Relaxed structures: Fm-3m BaS(100) on P21/c La2SiO5(010)

6 cells of BaS(100) on 2 of La2SiO5(010), with [01-1] along [100]; the film is strained by +2.8% and −2.0% in the plane and +0.1% along its normal. The learned potential PET-MAD placed the film on the substrate, for up to three pairs of terminations. DFT then relaxed up to 6 Å on each side of the interface, with the rest of the substrate held and the rest of the film rigid, and the same atoms of each slab alone.

The strained slab of Fm-3m BaS(100) alone (36 Ba and 36 S atoms), relaxed in r2SCAN+rVV10:
72
Lattice="-2.962 8.7938 0 -14.0234 0 0 0 0 30.24" pbc="T T F"
S -12.931 1.394 7.193
Ba -5.92 1.392 7.187
S -8.753 2.854 7.19
Ba -1.742 2.859 7.186
Ba -11.583 4.318 7.187
S -4.571 4.324 7.19
S -14.411 5.783 7.188
Ba -7.403 5.789 7.188
S -10.233 7.256 7.191
Ba -3.223 7.255 7.19
Ba -13.064 8.717 7.184
S -6.05 8.723 7.19
Ba -12.939 1.394 10.319
S -5.927 1.398 10.313
Ba -8.759 2.859 10.319
S -1.747 2.862 10.312
S -11.589 4.327 10.313
Ba -4.577 4.326 10.319
Ba -14.418 5.791 10.316
S -7.41 5.794 10.313
Ba -10.24 7.258 10.319
S -3.228 7.259 10.314
S -13.071 8.723 10.311
Ba -6.056 8.723 10.32
S -12.938 1.397 13.527
Ba -5.926 1.397 13.527
S -8.757 2.862 13.527
Ba -1.745 2.862 13.527
Ba -11.588 4.328 13.527
S -4.576 4.328 13.527
S -14.419 5.793 13.527
Ba -7.407 5.793 13.527
S -10.238 7.259 13.527
Ba -3.226 7.259 13.527
Ba -13.069 8.725 13.527
S -6.057 8.725 13.527
Ba -12.938 1.397 16.724
S -5.926 1.397 16.724
Ba -8.757 2.862 16.724
S -1.745 2.862 16.724
S -11.588 4.328 16.724
Ba -4.576 4.328 16.724
Ba -14.419 5.793 16.724
S -7.407 5.793 16.724
Ba -10.238 7.259 16.724
S -3.226 7.259 16.724
S -13.069 8.725 16.724
Ba -6.057 8.725 16.724
S -12.937 1.396 19.936
Ba -5.922 1.397 19.928
S -8.756 2.862 19.936
Ba -1.742 2.863 19.928
Ba -11.584 4.328 19.928
S -4.575 4.328 19.936
S -14.418 5.793 19.936
Ba -7.403 5.794 19.928
S -10.237 7.259 19.936
Ba -3.223 7.26 19.928
Ba -13.065 8.725 19.928
S -6.056 8.725 19.936
Ba -12.936 1.389 23.056
S -5.925 1.39 23.056
Ba -8.755 2.855 23.056
S -1.744 2.856 23.056
S -11.586 4.322 23.056
Ba -4.574 4.321 23.056
Ba -14.417 5.786 23.056
S -7.406 5.787 23.056
Ba -10.236 7.252 23.056
S -3.225 7.253 23.056
S -13.068 8.719 23.056
Ba -6.055 8.717 23.056
